Relaxed structures from a DFT study of interstitial H near the interface of monoclinic HfO2(001) on amorphous SiO2

They can include metastable forms and reference structures, such as a clean host or a free molecule. Learned potentials proposed many of the starting structures, and made any amorphous part.

A periodic cell (HHf100O356Si78, charge -1), relaxed in HSE06:
535
Lattice="11.5873 11.5557 0 -11.3424 11.5557 0 0 0 26.6217" pbc="T T T"
O -0.968 1.837 0.109
O 0.537 4.085 0.058
O 2.885 8.652 0.104
O -3.516 8.838 0.113
O 7.938 8.832 0.102
O -8.015 11.321 0.089
O 3.46 11.329 0.103
O -0.842 13.394 0.119
O 0.656 15.64 0.059
O 2.995 20.194 0.102
O 1.19 6.744 0.22
O 1.28 18.295 0.204
O -5.181 15.708 0.311
O 6.287 15.705 0.307
O -1.811 5.301 0.536
O 0.596 9.317 0.532
O -8.564 13.853 0.515
O 2.909 13.858 0.522
O -1.705 16.857 0.526
O 0.708 20.87 0.51
O -3.885 11.817 0.632
O 7.583 11.823 0.607
Hf -5.776 11.409 0.689
Hf 5.697 11.408 0.667
O -6.026 7.017 0.795
O 5.456 7.021 0.763
Hf 3.547 6.788 0.954
Hf -1.461 9.023 0.99
Hf 3.65 18.338 0.991
Hf -1.345 20.575 0.974
Hf 0.784 2.238 1.227
Hf -3.703 4.493 1.249
Hf 0.911 13.792 1.235
Hf -3.584 16.05 1.255
Hf -2.217 12.352 1.42
Hf 9.246 12.351 1.409
Hf 4.857 14.749 1.391
Hf -6.613 14.754 1.396
Hf 0.136 5.592 1.596
Hf -9.059 10.106 1.554
Hf 2.413 10.104 1.571
Hf 0.251 17.147 1.588
Hf -4.641 7.993 1.683
Hf 6.818 8.002 1.682
O 3.617 4.907 1.758
O -10.148 11.877 1.777
O 1.326 11.879 1.794
O 8.44 14.249 1.814
O -3.025 14.25 1.82
O 3.742 16.446 1.766
O -5.605 9.735 1.888
O 5.851 9.743 1.887
O -0.827 7.361 2.014
O -0.715 18.914 2.004
O -1.331 10.698 2.412
O 10.127 10.697 2.396
O -5.866 13.013 2.366
O 5.594 13.005 2.354
O 0.911 3.781 2.546
O -3.715 6.173 2.462
O 1.036 15.34 2.55
O -3.596 17.731 2.465
O -8.174 8.373 2.573
O 3.288 8.36 2.577
O -0.643 1.75 2.739
O -2.842 8.676 2.725
O 8.616 8.676 2.717
O 1.682 6.277 2.829
O -7.6 10.975 2.772
O 3.854 10.964 2.806
O -0.513 13.308 2.751
O -5.036 15.582 2.828
O 6.432 15.58 2.822
O 1.823 17.84 2.797
O -1.132 5.125 3.235
O -7.794 14.418 3.225
O 3.68 14.414 3.245
O -1.008 16.681 3.234
O 1.254 9.746 3.287
O -3.189 12.126 3.293
O 8.263 12.118 3.278
O 1.371 21.302 3.266
O -5.555 7.601 3.506
O 5.892 7.59 3.494
Hf 2.625 4.625 3.701
Hf -1.963 6.979 3.72
Hf -6.619 9.363 3.746
Hf -11.129 11.564 3.657
Hf 0.345 11.566 3.672
Hf -4.189 13.858 3.695
Hf 7.269 13.853 3.69
Hf 2.75 16.18 3.699
Hf -1.847 18.534 3.714
Hf 4.839 9.356 3.761
Hf -7.369 12.617 4.03
Hf 4.096 12.613 4.046
Hf 1.774 7.937 4.146
Hf -2.788 10.309 4.111
Hf 8.665 10.309 4.102
Hf 1.894 19.497 4.131
Hf -0.605 3.358 4.162
Hf -5.14 5.697 4.178
Hf -0.475 14.916 4.17
Hf -5.022 17.253 4.182
O -9.404 12.354 4.403
O 2.063 12.353 4.424
O -2.608 3.04 4.509
O 4.326 5.399 4.478
O 6.655 10.037 4.464
O -4.801 10.057 4.451
O -2.48 14.604 4.512
O 4.449 16.975 4.459
O -0.233 7.568 4.575
O -0.114 19.126 4.56
O 10.542 10.566 5.042
O -5.475 12.886 5.036
O 5.988 12.883 5.034
O 1.309 3.647 5.098
O -3.239 5.944 5.116
O -7.818 8.266 5.15
O -0.907 10.563 5.062
O 1.438 15.2 5.107
O -3.12 17.497 5.119
O 3.649 8.26 5.168
O -0.308 1.476 5.336
O -7.08 10.738 5.336
O 2.074 6.083 5.415
O -2.501 8.402 5.372
O 4.385 10.726 5.367
O -0.18 13.033 5.355
O -4.729 15.345 5.386
O 6.73 15.345 5.378
O 2.19 17.643 5.395
O -2.386 19.951 5.369
O 1.373 8.969 5.939
O -3.171 11.313 5.931
O 8.279 11.31 5.92
O -7.742 13.611 5.894
O 3.725 13.586 5.923
O 1.488 20.539 5.908
O -0.965 4.387 5.955
O -0.839 15.949 5.96
O -5.501 6.593 6.052
O 5.96 6.601 6.05
Hf 1.597 1.746 6.283
Hf -5.174 10.984 6.289
Hf 6.284 10.969 6.31
Hf 1.725 13.298 6.305
Hf -0.488 20.189 6.342
Hf -2.983 4.057 6.351
Hf 3.933 6.366 6.381
Hf -0.606 8.632 6.358
Hf -2.854 15.619 6.352
Hf 4.054 17.928 6.365
Hf -8.353 9.67 6.735
Hf -1.426 11.981 6.735
Hf 10.017 11.99 6.722
Hf -6.02 14.317 6.718
Hf 5.446 14.32 6.724
Hf 0.774 5.068 6.789
Hf -3.759 7.364 6.792
Hf 3.112 9.662 6.768
Hf 0.904 16.629 6.792
Hf -3.64 18.915 6.799
O -9.325 11.459 7.034
O 4.368 4.539 7.134
O -4.74 9.146 7.078
O 6.719 9.134 7.11
O 2.138 11.447 7.055
O -2.359 13.802 7.137
O 9.091 13.803 7.143
O 4.458 16.084 7.094
O -0.142 6.86 7.236
O -0.026 18.421 7.226
O -0.467 21.846 7.636
O 1.649 3.356 7.702
O -7.456 7.978 7.744
O -0.574 10.283 7.667
O -5.123 12.618 7.659
O 6.327 12.609 7.659
O 1.781 14.917 7.714
O -2.889 5.661 7.764
O 4.002 7.956 7.773
O -2.767 17.217 7.771
O 0.101 1.291 7.944
O -6.672 10.538 7.913
O 2.448 5.912 8.036
O -2.096 8.205 8.035
O 4.789 10.52 7.958
O 0.238 12.849 7.98
O -4.314 15.186 7.99
O 7.138 15.189 7.975
O 2.573 17.493 8.011
O -1.987 19.755 8.026
O 2.029 9.315 8.541
O 8.935 11.645 8.518
O -2.499 11.65 8.533
O -7.066 13.991 8.523
O 2.123 20.87 8.479
O -0.314 4.705 8.608
O 4.441 14.023 8.566
O -0.172 16.27 8.62
O 6.67 7.043 8.676
O -4.763 7.083 8.661
Hf -5.773 8.841 8.921
Hf -10.38 11.117 8.871
Hf 1.114 11.133 8.915
Hf -3.416 13.441 8.911
Hf 8.001 13.439 8.928
Hf 3.319 4.205 8.967
Hf 5.671 8.816 8.959
Hf 3.459 15.793 8.964
Hf -1.23 6.516 9.068
Hf -1.103 18.077 9.065
Hf -6.628 12.163 9.283
Hf 4.829 12.17 9.312
Hf 0.136 2.889 9.369
Hf -4.349 5.228 9.423
Hf -2.052 9.844 9.382
Hf 9.36 9.842 9.365
Hf 0.306 14.458 9.397
Hf -4.237 16.769 9.436
Hf 2.612 19.132 9.429
Hf 2.491 7.544 9.462
O 7.381 9.537 9.744
O -4.048 9.567 9.722
O -8.627 11.808 9.656
O 2.827 11.865 9.674
O 5.216 16.584 9.745
O -6.242 16.447 9.838
O -1.843 2.419 9.877
O 0.529 7.079 9.927
O -1.693 14.006 9.874
O 0.656 18.675 9.905
O -0.172 10.153 10.235
O -0.093 21.686 10.19
O 2.004 3.176 10.287
O -7.046 7.826 10.342
O -4.738 12.416 10.255
O 6.698 12.425 10.269
O 2.163 14.773 10.305
O -2.478 5.398 10.396
O 4.434 7.738 10.395
O -2.371 16.937 10.399
O 0.466 0.986 10.539
O -6.299 10.271 10.495
O -3.998 14.86 10.534
O 7.451 14.906 10.517
O 2.844 5.58 10.632
O 5.144 10.23 10.559
O 0.614 12.58 10.623
O 2.956 17.213 10.601
O -1.752 7.94 10.729
O -1.641 19.464 10.715
O -7.019 13.197 11.048
O 2.109 8.743 11.135
O 8.959 10.932 11.136
O 4.425 13.153 11.088
O 2.231 20.42 11.078
O -0.234 3.845 11.24
O -2.451 10.958 11.163
O -0.08 15.438 11.256
O -4.724 6.204 11.441
Hf -9.021 12.771 11.51
O -4.625 17.679 11.495
Hf -2.286 3.614 11.583
Hf 4.718 5.889 11.62
Hf -4.376 10.476 11.601
Hf 7.041 10.459 11.645
Hf 2.489 12.774 11.61
Hf -2.111 15.191 11.582
Hf 4.85 17.576 11.554
Hf 0.139 8.216 11.732
Hf 0.239 19.824 11.693
Hf 10.745 11.534 11.827
Hf -5.205 13.754 11.801
Hf 3.877 9.382 11.921
Hf -7.608 9.501 11.858
Hf -0.659 11.521 11.894
Hf 6.182 13.806 11.871
Hf 1.517 4.561 12.01
Hf 1.701 16.172 12.008
O 2.995 11.047 12.271
O -8.445 11.158 12.343
O 5.14 15.659 12.278
Hf -3.038 7.045 12.357
O -3.923 8.781 12.375
O 7.589 8.764 12.38
Hf -2.92 18.58 12.379
O -6.301 15.43 12.475
O 1.463 6.763 12.568
O 1.59 18.473 12.565
O -0.418 9.803 12.746
O -0.324 21.396 12.707
O 2.538 2.875 12.823
O 9.74 13.136 12.805
O -1.665 13.182 12.841
O 2.737 14.55 12.838
O -4.117 12.232 12.878
O 7.283 12.171 12.862
O 3.988 7.56 12.994
O -7.454 7.754 12.966
O -3.696 14.62 13.036
O 7.789 14.592 13.018
O -2.156 4.956 13.07
O -6.013 10.543 13.059
O -1.971 16.495 13.087
O -0.964 7.037 13.153
O 5.397 10.186 13.222
O 0.903 12.117 13.24
O -10.664 12.204 13.154
O 3.418 16.993 13.224
O -0.86 18.634 13.172
O 3.27 5.247 13.28
Si -7.365 14.735 13.525
Si 4.209 14.976 13.502
O 0.426 4.706 13.639
Si 2.707 6.743 13.597
O -6.553 13.203 13.567
Si 8.33 13.184 13.622
O 5.146 13.664 13.574
O 0.623 16.362 13.639
Si 2.85 18.478 13.567
Si -3.071 13.255 13.651
Si -0.901 5.548 13.922
Si -0.735 17.145 13.926
Si -6.33 11.652 14.197
O -3.381 6.957 14.344
O 1.67 9.579 14.273
H 3.985 12.01 14.31
O 1.721 21.385 14.269
O -3.302 18.447 14.352
Si 0.996 11.101 14.489
Si -10.663 11.277 14.466
Si 4.978 11.001 14.578
O -7.572 11.123 15.039
O 4.097 15.439 15.03
O 2.259 7.175 15.088
O 10.771 10.991 15.07
O -7.444 15.036 15.069
O 2.454 18.978 15.053
O -0.495 10.924 15.162
O 8.246 13.115 15.236
O -3.142 13.222 15.275
O 6.218 11.586 15.42
O -5.227 11.821 15.353
O -1.077 5.359 15.525
Si 1.488 8.533 15.527
O 8.987 9.041 15.541
O -0.914 16.939 15.527
Si 1.758 20.363 15.535
O -2.574 9.167 15.559
O 4.2 10.028 15.644
O -0.101 8.393 15.733
O 1.985 11.638 15.672
O -9.869 11.957 15.729
Si -3.253 7.681 15.755
Si -3.14 19.179 15.757
Si -1.101 9.659 15.983
O 0.223 20.197 15.985
Si -0.99 21.29 16.013
Si 6.937 12.795 16.184
Si -4.463 12.926 16.223
Si -8.575 11.149 16.283
O -4.712 7.818 16.413
O 6.751 7.867 16.403
O 6.042 14.131 16.387
Si 2.954 10.61 16.501
O -5.331 14.29 16.455
Si 4.667 14.984 16.454
Si -6.727 15.131 16.494
O -8.969 9.608 16.663
O 4.772 5.156 16.768
O 2.094 9.262 16.847
O -2.422 6.92 16.955
O -2.37 18.38 16.969
Si -1.222 5.847 17.053
Si -1.12 17.371 17.066
O 3.511 14.103 17.164
O 4.905 16.404 17.178
O -1.118 10.082 17.526
O 10.185 10.268 17.512
O -7.797 14.538 17.535
O 0.155 6.537 17.564
O -6.915 7.544 17.597
O -7.943 11.897 17.553
O 0.21 18.113 17.61
O 4.572 7.681 17.698
O -4.168 12.267 17.668
O 7.321 12.268 17.672
Si -5.456 8.253 17.757
Si 6.088 8.278 17.798
O -5.288 9.856 17.835
O 3.449 11.473 17.767
Si 4.191 6.12 17.939
O 6.331 9.848 17.969
O 2.614 5.963 18.143
O 2.674 17.473 18.128
Si 4.267 17.588 18.058
O -1.478 4.68 18.194
Si 3.114 12.992 18.25
O -1.358 16.186 18.19
Si -8.263 13.256 18.375
O 1.543 13.079 18.6
O 1.508 1.739 18.704
Si -4.488 11.001 18.657
Si 7.037 11.072 18.741
Si 1.187 6.325 18.78
Si 1.273 17.881 18.793
Si -1.432 10.453 19.049
Si 10.056 10.565 19.075
O 6.685 7.597 19.161
O -4.888 7.711 19.191
O 4.963 5.599 19.259
O -3.045 10.536 19.25
O 8.474 10.705 19.418
O -0.706 11.845 19.407
O 10.891 11.9 19.407
O 4.04 13.261 19.541
O 4.916 17.35 19.512
Si -0.795 4.353 19.659
O 0.626 5.127 19.706
O 1.294 7.652 19.672
O -7.354 13.263 19.692
Si -0.666 15.866 19.651
O 0.727 16.684 19.727
O 1.434 19.225 19.658
Si 0.378 1.46 19.833
Si 0.435 12.922 19.769
O -5.508 11.351 19.86
O 5.957 11.433 19.887
O -0.356 14.312 19.89
O -0.599 20.922 19.929
O -0.493 2.804 19.972
Si 6.144 6.362 20.041
O -0.767 9.316 19.997
Si -5.382 6.511 20.148
O -4.147 5.502 20.335
O -3.977 16.92 20.322
O 1.781 10.07 20.448
Si 0.697 8.86 20.527
O -9.65 10.092 20.45
Si 0.841 20.446 20.503
Si 4.875 12.383 20.605
Si -6.517 12.306 20.674
O -1.725 4.847 20.89
O -1.569 16.322 20.917
O 1.225 12.502 21.141
O -10.164 12.535 21.182
O 5.811 13.378 21.445
Si -3.183 5.012 21.534
O 5.474 6.78 21.467
Si 2.153 11.217 21.543
O -7.667 11.515 21.535
O 3.742 11.576 21.477
O -5.508 13.229 21.52
O -5.928 6.938 21.623
Si -9.273 11.216 21.568
Si -3.024 16.505 21.554
O -6.12 15.715 22.002
O 5.33 15.847 22.027
O 0.553 8.44 22.088
O 7.823 15.141 22.101
O 0.665 20.021 22.06
O -3.599 15.098 22.171
Si 6.306 14.598 22.345
Si -5.102 14.514 22.383
Si 5.04 5.672 22.562
Si 5.164 17.336 22.644
O -3.186 6.158 22.704
O -3.047 17.704 22.671
O -9.75 10.599 23.01
O 1.704 10.604 22.999
O 3.55 5.812 23.106
O 3.665 17.46 23.162
Si 0.749 9.33 23.419
Si 0.87 20.883 23.41
O -5.334 17.38 23.847
O -5.464 5.853 23.942
O -5.291 13.994 23.911
O 6.147 14.021 23.86
Si -4.058 6.608 24.011
O -0.686 9.813 23.959
Si -3.938 18.145 23.972
O -0.561 21.372 23.951
O 7.134 8.155 24.237
O -4.315 8.176 24.256
O -1.201 12.255 24.346
O 10.252 12.256 24.336
O -0.229 2.984 24.425
O 1.717 4.664 24.367
O -0.098 14.534 24.429
O 1.83 16.232 24.359
O -3.178 10.423 24.507
O 8.285 10.4 24.488
Si 3.224 5.169 24.565
O 1.348 8.428 24.616
O -7.82 12.986 24.594
O 3.637 12.987 24.592
Si 3.332 16.739 24.583
O 1.462 19.967 24.6
O -0.738 5.504 24.768
Si -1.65 10.766 24.813
Si 9.808 10.763 24.801
O -0.628 17.05 24.762
Si -6.541 13.977 24.91
Si 4.917 13.985 24.886
O -7.193 15.441 24.936
O 4.257 15.446 24.916
Si 0.34 4.354 25.073
Si 0.458 15.911 25.072
Si -0.372 1.61 25.213
Si -0.242 13.166 25.224
O -3.296 6.036 25.323
Si -4.178 9.418 25.303
Si 7.281 9.399 25.284
O -3.186 17.573 25.29
O 3.451 6.217 25.712
O -5.51 10.197 25.723
O 5.953 10.187 25.706
O -10.216 12.627 25.675
O 1.255 12.628 25.695
Si -1.758 6.218 25.791
O 3.553 17.749 25.761
Si -1.654 17.767 25.776
O -1.301 7.723 26.022
Si -8.582 12.648 25.986
Si 2.892 12.653 25.994
O -1.205 19.275 26.006
Si 1.385 8.227 26.211
Si 1.499 19.774 26.197
O -1.485 10.763 26.429
O 9.97 10.761 26.416
O -6.138 13.382 26.379
O 5.332 13.387 26.354
